Relaxed structures from a DFT study of randomly placed interstitial C atoms in Ru (P63/mmc); 3.1 per 100 lattice sites

They can include metastable forms, forms that only their symmetry keeps from distorting, and reference structures, such as a clean host or a free molecule. Many lattices were held, and may come from another functional. Learned potentials proposed many of the starting structures, and made any amorphous part.

A periodic cell (6 C and 192 Ru atoms), relaxed in PBEsol with the lattice free:
198
Lattice="5.4114 -9.3643 -8.5277 10.8094 -0.0009 8.5201 -5.407 -9.3585 8.5241" pbc="T T T"
Ru 5.403 -10.942 -5.3
Ru 4.087 -8.615 -5.313
Ru 6.769 -8.589 -5.317
Ru 2.716 -12.498 -3.202
Ru 5.42 -12.49 -3.198
Ru 4.06 -10.152 -3.191
Ru 9.458 -10.156 -3.202
Ru 6.763 -10.149 -3.202
Ru 2.705 -7.818 -3.186
Ru 5.417 -7.829 -3.221
Ru 8.116 -7.813 -3.211
Ru 4.063 -5.504 -3.167
Ru 2.712 -15.559 -1.089
Ru 4.067 -13.26 -1.073
Ru 6.762 -13.254 -1.078
Ru 2.71 -10.934 -1.063
Ru 5.407 -10.924 -1.082
Ru 8.113 -10.932 -1.08
Ru 10.815 -10.93 -1.092
Ru 1.355 -8.583 -1.064
Ru 4.057 -8.586 -1.068
Ru 6.758 -8.587 -1.075
Ru 9.447 -8.6 -1.105
Ru 12.156 -8.594 -1.092
Ru 5.411 -6.365 -1.094
Ru 2.665 -6.272 -1.079
Ru 8.136 -6.269 -1.089
Ru 3.962 -3.867 -1.08
Ru 1.369 -13.268 -1.035
Ru 1.343 -3.906 -1.034
C 5.414 -4.698 0.005
Ru 6.756 -14.823 1.035
Ru 5.4 -12.464 1.02
Ru 8.109 -12.489 1.019
Ru 10.841 -12.486 0.988
Ru 12.173 -10.175 0.999
Ru 1.369 -10.135 1.036
Ru 6.745 -10.141 1.019
Ru 9.466 -10.142 1.034
Ru 10.724 -7.868 1.019
Ru 13.599 -7.871 1.014
Ru -0.027 -17.151 1.079
Ru 2.719 -17.047 1.11
Ru 1.369 -14.825 1.065
Ru 4.059 -14.818 1.055
Ru 0.013 -12.475 1.052
Ru 2.714 -12.482 1.057
Ru 14.877 -10.151 1.059
Ru 4.054 -10.146 1.058
Ru 0.005 -7.795 1.065
Ru 2.699 -7.797 1.064
Ru 5.398 -7.844 1.082
Ru 8.114 -7.808 1.055
Ru 1.348 -5.473 1.073
Ru 3.961 -5.518 1.11
Ru 6.841 -5.533 1.118
Ru 9.419 -5.445 1.052
Ru -0.005 -3.127 1.07
Ru 2.667 -3.143 1.102
Ru 5.418 -3.023 1.111
Ru 1.259 -0.834 1.108
C 12.161 -7.038 2.126
Ru 8.123 -15.694 3.135
Ru 9.575 -13.339 3.08
Ru 6.654 -13.226 3.133
Ru 10.905 -10.9 3.133
Ru 8.024 -10.849 3.134
Ru 4.072 -17.942 3.211
Ru -0.005 -15.603 3.204
Ru 2.716 -15.585 3.226
Ru 5.385 -15.617 3.183
Ru -1.339 -13.363 3.156
Ru 1.384 -13.277 3.179
Ru 4.063 -13.25 3.192
Ru 12.205 -13.284 3.162
Ru 0.097 -10.861 3.15
Ru 2.696 -10.911 3.184
Ru 5.413 -10.916 3.189
Ru 13.516 -10.927 3.187
Ru 12.167 -8.699 3.233
Ru 1.362 -8.582 3.191
Ru 4.047 -8.576 3.195
Ru 6.745 -8.584 3.2
Ru 9.426 -8.574 3.195
Ru -1.345 -8.536 3.181
Ru 8.123 -6.25 3.231
Ru 0.005 -6.233 3.195
Ru 2.691 -6.242 3.227
Ru 5.391 -6.246 3.211
Ru 10.722 -6.2 3.242
Ru 13.608 -6.202 3.224
Ru -1.333 -3.911 3.197
Ru 1.351 -3.904 3.21
Ru 4.048 -3.9 3.218
Ru 6.762 -3.895 3.215
Ru 9.453 -3.904 3.205
Ru 2.699 -1.569 3.214
Ru 5.414 -1.559 3.248
C 9.478 -11.688 4.245
C 8.099 -14.056 4.256
C -1.347 -11.696 4.261
Ru 5.405 -17.157 5.326
Ru 8.112 -17.201 5.333
Ru 1.353 -14.823 5.315
Ru 4.066 -14.821 5.327
Ru 12.167 -14.81 5.309
Ru -2.808 -12.54 5.327
Ru 2.702 -12.473 5.297
Ru 5.375 -12.458 5.341
Ru 1.394 -10.111 5.334
Ru 4.053 -10.133 5.321
Ru 6.724 -10.114 5.343
Ru -1.343 -10.025 5.347
Ru -2.692 -7.793 5.309
Ru 0.014 -7.788 5.298
Ru 2.706 -7.794 5.324
Ru 5.399 -7.789 5.322
Ru 8.106 -7.806 5.338
Ru 10.792 -7.82 5.346
Ru -1.338 -5.454 5.325
Ru 4.052 -5.456 5.325
Ru 6.752 -5.458 5.322
Ru 12.152 -5.455 5.339
Ru 1.353 -5.447 5.33
Ru 2.702 -3.123 5.327
Ru 5.405 -3.126 5.326
Ru 8.102 -3.118 5.326
Ru 10.799 -3.132 5.327
Ru 6.754 -0.779 5.327
Ru 6.669 -14.858 5.373
Ru 9.546 -14.892 5.362
Ru 0.094 -12.53 5.353
Ru 10.924 -12.517 5.37
Ru 7.999 -12.404 5.415
Ru 9.44 -10.062 5.385
Ru 12.19 -10.147 5.368
Ru 9.439 -5.455 5.362
Ru 9.481 -17.955 7.422
Ru 8.111 -15.611 7.45
Ru -2.723 -11.015 7.438
Ru 0.045 -10.892 7.44
Ru 4.068 -8.571 7.445
Ru -4.141 -8.522 7.419
Ru -1.259 -8.501 7.446
Ru 2.703 -6.237 7.442
Ru 5.412 -6.241 7.438
Ru 4.054 -3.902 7.444
Ru 6.765 -3.907 7.442
Ru 8.107 -1.566 7.441
Ru 10.764 -1.585 7.441
Ru 5.388 -15.608 7.478
Ru 10.838 -15.613 7.473
Ru 9.463 -13.252 7.482
Ru 1.461 -13.221 7.452
Ru 4.044 -13.248 7.462
Ru 6.735 -13.248 7.482
Ru 2.714 -10.917 7.463
Ru 5.394 -10.91 7.46
Ru 8.096 -10.89 7.517
Ru 10.817 -10.914 7.48
Ru 1.356 -8.568 7.456
Ru 6.749 -8.569 7.46
Ru 9.457 -8.559 7.498
Ru 0.009 -6.237 7.454
Ru 8.098 -6.243 7.455
Ru 10.8 -6.247 7.459
Ru 9.448 -3.905 7.46
C -2.709 -9.343 8.533
Ru 9.497 -14.817 9.544
Ru 2.714 -7.81 9.545
Ru 4.063 -5.484 9.514
Ru 6.757 -14.721 9.555
Ru 2.74 -12.452 9.616
Ru 5.401 -12.479 9.588
Ru 8.095 -12.481 9.574
Ru -1.261 -10.182 9.636
Ru 1.346 -10.136 9.587
Ru 4.056 -10.127 9.588
Ru 6.729 -10.12 9.568
Ru 9.467 -10.117 9.579
Ru 0.039 -7.773 9.606
Ru 5.415 -7.799 9.573
Ru 8.104 -7.794 9.585
Ru 6.767 -5.464 9.566
Ru 9.449 -5.469 9.588
Ru 8.116 -3.128 9.578
Ru 6.714 -13.246 11.711
Ru 2.693 -10.908 11.723
Ru 5.401 -10.922 11.715
Ru 8.02 -10.86 11.676
Ru 1.361 -8.574 11.722
Ru 4.047 -8.576 11.705
Ru 6.757 -8.592 11.715
Ru 5.437 -6.249 11.685
Ru 8.109 -6.237 11.713
Ru 4.045 -10.145 13.837
Ru 5.4 -7.784 13.808
Ru 6.709 -10.13 13.851

A periodic cell (6 C and 192 Ru atoms), relaxed in PBEsol with the lattice free:
198
Lattice="-8.1037 9.3574 -4.2669 -2.701 4.6762 12.795 10.8039 9.3559 -0.0012" pbc="T T T"
Ru -5.409 10.925 -3.177
Ru -2.693 10.927 -3.159
Ru -4.049 13.266 -3.185
Ru -1.356 13.253 -3.182
Ru -0.009 15.597 -3.192
Ru 1.304 17.96 -3.162
Ru -6.749 8.694 -3.135
Ru 2.597 15.531 -3.138
Ru -1.358 5.473 -1.057
Ru -5.39 7.806 -1.052
Ru -2.692 7.8 -1.054
Ru -0.005 7.805 -1.059
Ru -4.045 10.143 -1.063
Ru -1.353 10.134 -1.062
Ru 1.343 10.134 -1.071
Ru 4.05 10.139 -1.064
Ru -5.399 12.483 -1.068
Ru -2.703 12.477 -1.063
Ru -0.008 12.47 -1.067
Ru 2.692 12.47 -1.06
Ru 5.4 12.472 -1.055
Ru 8.096 12.487 -1.062
Ru -1.363 14.809 -1.074
Ru -0.008 17.152 -1.064
Ru -4.029 5.449 -1.027
Ru 1.331 5.469 -1.039
Ru 2.687 7.815 -1.029
Ru -6.749 10.16 -1.041
Ru 6.738 10.159 -1.037
Ru 1.331 14.797 -1.035
Ru 4.047 14.805 -1.042
Ru 2.69 17.16 -1.046
Ru -6.741 8.583 1.048
Ru -8.085 10.926 1.036
Ru 2.698 10.896 1.032
Ru 1.339 13.238 1.045
Ru -0.022 15.584 1.013
Ru 2.702 15.596 1.043
Ru 5.42 15.606 1.034
Ru -1.356 17.914 1.031
Ru 1.353 17.934 1.047
Ru -0.013 1.572 1.097
Ru -1.359 3.912 1.073
Ru 1.343 3.91 1.074
Ru -2.695 6.245 1.067
Ru -0.003 6.241 1.066
Ru 2.693 6.24 1.069
Ru 5.39 6.238 1.073
Ru -4.045 8.578 1.064
Ru -1.352 8.576 1.064
Ru 1.338 8.578 1.068
Ru 4.045 8.578 1.069
Ru 6.742 8.579 1.069
Ru -5.391 10.91 1.062
Ru -2.696 10.914 1.06
Ru -0.005 10.905 1.057
Ru 5.399 10.915 1.059
Ru 8.097 10.924 1.075
Ru -4.048 13.249 1.06
Ru -1.359 13.247 1.057
Ru 4.056 13.246 1.051
Ru -6.742 13.252 1.06
Ru 6.756 13.255 1.059
Ru -2.705 15.58 1.055
Ru 2.703 12.364 3.147
Ru 1.262 14.856 3.14
Ru 4.151 14.869 3.143
Ru -0.018 17.049 3.148
Ru 0.004 3.128 3.202
Ru -4.046 5.466 3.191
Ru -1.34 5.458 3.189
Ru 1.354 5.453 3.192
Ru 4.048 5.457 3.2
Ru -5.389 7.794 3.194
Ru -2.696 7.794 3.19
Ru -0.006 7.784 3.19
Ru 2.702 7.786 3.186
Ru 5.405 7.782 3.184
Ru -6.741 10.132 3.185
Ru -4.035 10.134 3.188
Ru -1.352 10.125 3.192
Ru 1.352 10.13 3.186
Ru 4.047 10.122 3.18
Ru 6.756 10.127 3.19
Ru 9.453 10.141 3.208
Ru -0.039 12.448 3.163
Ru -8.081 12.461 3.178
Ru -5.374 12.46 3.154
Ru -2.705 12.469 3.186
Ru 5.441 12.457 3.167
Ru 8.114 12.483 3.183
Ru -4.053 14.799 3.184
Ru -1.343 14.803 3.193
Ru -2.733 17.127 3.171
Ru 2.747 17.166 3.155
Ru 1.439 19.545 3.151
C 2.711 14.028 4.247
C 0.004 18.711 4.27
Ru -1.338 3.898 5.323
Ru -2.695 6.235 5.312
Ru 0.007 6.213 5.288
Ru 2.708 6.232 5.314
Ru -4.039 8.576 5.322
Ru -1.361 8.567 5.299
Ru 1.358 8.563 5.29
Ru 4.058 8.551 5.286
Ru -8.046 10.895 5.312
Ru -5.383 10.922 5.321
Ru -2.711 10.921 5.294
Ru -0.009 10.923 5.295
Ru 2.709 10.87 5.286
Ru 5.399 10.914 5.259
Ru 8.114 10.921 5.3
Ru -9.534 13.203 5.272
Ru -6.646 13.222 5.254
Ru -4.054 13.237 5.32
Ru -1.354 13.245 5.32
Ru 1.242 13.21 5.326
Ru 4.152 13.215 5.34
Ru 6.764 13.263 5.285
Ru -5.377 15.613 5.312
Ru -2.702 15.583 5.336
Ru 5.446 15.613 5.34
Ru -4.05 17.891 5.348
Ru 4.061 17.92 5.32
Ru -0.035 15.565 5.363
Ru 2.718 15.683 5.371
Ru -1.444 17.877 5.375
Ru 1.449 17.867 5.351
Ru -0.026 20.37 5.363
C -8.11 14.05 6.38
Ru -1.343 5.471 7.429
Ru 1.358 5.467 7.429
Ru 0.008 7.719 7.366
Ru -2.727 7.79 7.438
Ru 2.734 7.781 7.436
Ru 4.057 10.024 7.412
Ru -1.438 10.188 7.416
Ru 1.398 10.157 7.393
Ru 6.703 10.157 7.381
Ru 2.597 12.514 7.427
Ru 5.511 12.507 7.433
Ru 8.093 12.501 7.41
Ru 1.372 19.408 7.447
Ru -5.387 7.799 7.466
Ru -6.715 10.116 7.455
Ru -4.039 10.141 7.459
Ru -7.995 12.415 7.475
Ru -5.365 12.461 7.48
Ru -2.703 12.474 7.463
Ru -0.015 12.506 7.474
Ru -6.666 14.847 7.517
Ru -4.059 14.814 7.466
Ru -1.362 14.804 7.476
Ru 1.347 14.813 7.487
Ru 6.756 14.814 7.456
Ru 4.065 14.864 7.464
Ru -5.392 17.136 7.508
Ru -2.712 17.134 7.503
Ru -0.006 17.151 7.491
Ru 2.705 17.163 7.521
Ru -1.385 19.465 7.503
Ru -0.12 21.884 7.484
C -0.018 9.346 8.539
C 4.042 11.707 8.506
C 1.333 21.05 8.582
Ru -2.745 6.274 9.57
Ru 0.007 6.324 9.555
Ru -4.044 8.589 9.601
Ru -5.404 10.91 9.603
Ru -2.739 10.942 9.618
Ru 0.001 11.013 9.649
Ru -6.708 13.269 9.639
Ru -4.048 13.257 9.609
Ru -1.357 13.25 9.606
Ru 1.305 13.273 9.615
Ru 6.774 13.277 9.589
Ru 4.038 13.359 9.636
Ru -2.712 15.585 9.605
Ru -0.012 15.595 9.604
Ru 2.709 15.601 9.6
Ru 5.394 15.595 9.606
Ru -1.361 17.93 9.606
Ru 1.34 17.901 9.626
Ru 4.052 17.937 9.606
Ru -1.446 8.528 9.652
Ru 1.432 8.533 9.656
Ru -8.012 10.847 9.678
Ru 2.649 10.887 9.675
Ru 5.44 10.874 9.663
Ru 6.747 14.822 11.743
Ru -1.444 5.549 11.75
Ru -2.733 7.795 11.767
Ru 0.001 7.826 11.775
Ru 1.34 10.135 11.788
Ru 4.042 10.13 11.766
Ru 2.681 12.486 11.753
Ru 5.393 12.491 11.761

A periodic cell (6 C and 192 Ru atoms), relaxed in PBEsol with the lattice free:
198
Lattice="1.347 -2.334 12.7873 -12.1619 -7.0224 0.0004 6.7525 -11.6964 -4.2692" pbc="T T T"
Ru 1.358 -14.848 -3.254
Ru -0.097 -12.507 -3.255
Ru -5.403 -17.155 -3.189
Ru -2.685 -17.156 -3.194
Ru -4.062 -14.803 -3.232
Ru -1.353 -14.802 -3.226
Ru 2.784 -12.572 -3.204
Ru 5.398 -12.479 -3.188
Ru 4.164 -10.154 -3.157
C 1.335 -11.723 -2.105
Ru -4.06 -17.969 -1.116
Ru -5.387 -15.581 -1.079
Ru 0.088 -15.563 -1.12
Ru -2.785 -15.54 -1.117
Ru -4.066 -13.258 -1.08
Ru -6.749 -13.221 -1.091
Ru -1.392 -13.238 -1.071
Ru -8.107 -10.915 -1.067
Ru -5.421 -10.909 -1.071
Ru -2.715 -10.911 -1.065
Ru 2.788 -10.856 -1.05
Ru -1.377 -8.681 -1.105
Ru -6.757 -8.578 -1.072
Ru -4.095 -8.596 -1.086
Ru 4.05 -8.563 -1.059
Ru 1.365 -8.545 -1.056
Ru -2.798 -6.192 -1.112
Ru 0.08 -6.177 -1.098
Ru 1.35 -3.898 -1.065
Ru 1.346 -13.381 -1.021
Ru 4.088 -13.292 -1.048
Ru -0.114 -10.881 -0.993
Ru 5.412 -10.928 -1.049
Ru 2.707 -6.214 -1.041
C -1.344 -16.381 -0.01
C -1.361 -7.022 -0.004
Ru -5.321 -17.207 1.02
Ru -6.75 -14.703 1.023
Ru 5.403 -12.524 1.049
Ru -8.107 -7.82 1.039
Ru -6.749 -5.478 1.044
Ru -2.785 -17.211 1.09
Ru -4.057 -14.775 1.061
Ru 1.373 -14.829 1.107
Ru -1.359 -14.722 1.11
Ru -8.096 -12.472 1.066
Ru -5.414 -12.475 1.063
Ru -2.713 -12.475 1.071
Ru -0.018 -12.493 1.084
Ru 2.705 -12.488 1.084
Ru -1.39 -10.158 1.118
Ru 3.956 -10.194 1.074
Ru -9.461 -10.136 1.067
Ru -6.763 -10.137 1.063
Ru -4.069 -10.125 1.067
Ru 1.349 -10.119 1.081
Ru -10.786 -7.81 1.069
Ru -5.406 -7.809 1.058
Ru -2.801 -7.849 1.109
Ru 0.07 -7.848 1.121
Ru 2.663 -7.773 1.057
Ru -4.079 -5.449 1.071
Ru -1.35 -5.368 1.114
Ru 1.386 -5.43 1.087
Ru -2.688 -3.133 1.072
Ru 0.003 -3.148 1.097
C -6.747 -16.366 2.135
Ru -4.032 -17.951 3.201
Ru -1.347 -17.943 3.198
Ru -2.716 -15.584 3.211
Ru 0.003 -15.598 3.21
Ru 2.693 -15.612 3.198
Ru -5.324 -15.525 3.243
Ru -4.058 -13.253 3.203
Ru 1.343 -13.264 3.197
Ru 4.048 -13.267 3.193
Ru 6.742 -13.258 3.175
Ru -6.757 -13.211 3.209
Ru -1.36 -13.232 3.226
Ru 5.402 -11.026 3.223
Ru -8.112 -10.919 3.194
Ru -5.403 -10.922 3.194
Ru -2.717 -10.914 3.21
Ru -0.017 -10.918 3.199
Ru 2.655 -10.934 3.216
Ru -9.45 -8.59 3.198
Ru -6.76 -8.584 3.195
Ru -4.072 -8.59 3.228
Ru -1.368 -8.581 3.22
Ru 1.362 -8.572 3.231
Ru 3.966 -8.507 3.234
Ru -8.098 -6.36 3.161
Ru -5.375 -6.268 3.184
Ru -2.705 -6.244 3.215
Ru 0.008 -6.236 3.214
Ru 2.706 -6.231 3.205
Ru -4.057 -3.906 3.203
Ru -1.343 -3.897 3.23
Ru 1.355 -3.896 3.211
Ru 0.013 -1.574 3.19
Ru -4.048 -19.389 5.295
Ru -2.702 -17.151 5.323
Ru -0.002 -17.158 5.316
Ru -5.383 -17.14 5.308
Ru -6.763 -14.788 5.338
Ru -1.356 -14.801 5.319
Ru 1.333 -14.816 5.315
Ru 4.048 -14.841 5.29
Ru -8.11 -12.474 5.329
Ru -5.407 -12.469 5.334
Ru -2.717 -12.466 5.332
Ru -0.017 -12.466 5.314
Ru 2.68 -12.48 5.318
Ru 5.371 -12.474 5.313
Ru -9.454 -10.152 5.327
Ru -6.752 -10.144 5.32
Ru -4.059 -10.145 5.331
Ru -1.363 -10.134 5.331
Ru 1.315 -10.125 5.3
Ru 4.045 -10.119 5.316
Ru -10.808 -7.802 5.329
Ru -8.105 -7.847 5.343
Ru -5.409 -7.799 5.333
Ru -2.711 -7.804 5.329
Ru -0.009 -7.797 5.329
Ru 2.682 -7.775 5.347
Ru -4.057 -5.476 5.325
Ru -1.348 -5.465 5.322
Ru 1.348 -5.46 5.328
Ru -2.707 -3.132 5.334
Ru 0.005 -3.128 5.334
Ru -4.044 -14.794 5.357
Ru -6.66 -5.519 5.37
Ru -0.022 -15.597 7.413
Ru 2.686 -15.59 7.429
Ru 4.042 -13.365 7.404
Ru 1.289 -13.271 7.41
Ru -1.377 -13.245 7.443
Ru -8.09 -10.925 7.427
Ru 2.599 -10.831 7.387
Ru 5.5 -10.843 7.406
Ru -9.453 -8.586 7.449
Ru 4.048 -8.525 7.434
Ru -0.009 -6.232 7.446
Ru -1.365 -3.918 7.423
Ru 1.355 -3.915 7.437
Ru -4.06 -17.885 7.467
Ru -1.345 -17.934 7.451
Ru -5.408 -15.581 7.451
Ru -2.7 -15.583 7.45
Ru -6.755 -13.243 7.458
Ru -4.062 -13.237 7.459
Ru 6.692 -13.216 7.465
Ru -5.407 -10.912 7.454
Ru -2.716 -10.914 7.455
Ru -0.014 -10.903 7.453
Ru -6.751 -8.585 7.455
Ru -4.061 -8.583 7.455
Ru -1.366 -8.572 7.457
Ru 1.333 -8.566 7.464
Ru -5.391 -6.253 7.489
Ru -2.704 -6.242 7.452
Ru 2.697 -6.224 7.452
C 4.06 -11.687 8.479
Ru -0.056 -12.469 9.541
Ru -9.364 -10.198 9.539
Ru -0.083 -3.18 9.537
Ru -5.38 -17.116 9.61
Ru -6.762 -14.811 9.585
Ru -4.065 -14.795 9.582
Ru -1.362 -14.809 9.576
Ru -8.107 -12.468 9.588
Ru -5.411 -12.463 9.584
Ru -2.729 -12.471 9.581
Ru 2.583 -12.411 9.576
Ru -6.762 -10.14 9.584
Ru -4.063 -10.135 9.582
Ru -1.379 -10.134 9.569
Ru 1.313 -10.108 9.587
Ru 4.043 -10.035 9.614
Ru -8.074 -7.781 9.572
Ru -5.409 -7.807 9.591
Ru -2.727 -7.796 9.556
Ru -0.016 -7.777 9.571
Ru 2.715 -7.78 9.56
Ru -4.061 -5.465 9.586
Ru -1.359 -5.458 9.575
Ru 1.346 -5.485 9.571
C -10.798 -9.375 10.639
Ru -8.078 -10.929 11.729
Ru -6.767 -8.578 11.718
Ru -4.05 -8.576 11.716
Ru -2.704 -6.253 11.707
Ru -5.416 -6.248 11.714
Ru 0.002 -6.205 11.701
Ru -1.387 -3.927 11.709
Ru -9.368 -8.523 11.755
Ru 1.356 -3.998 11.767
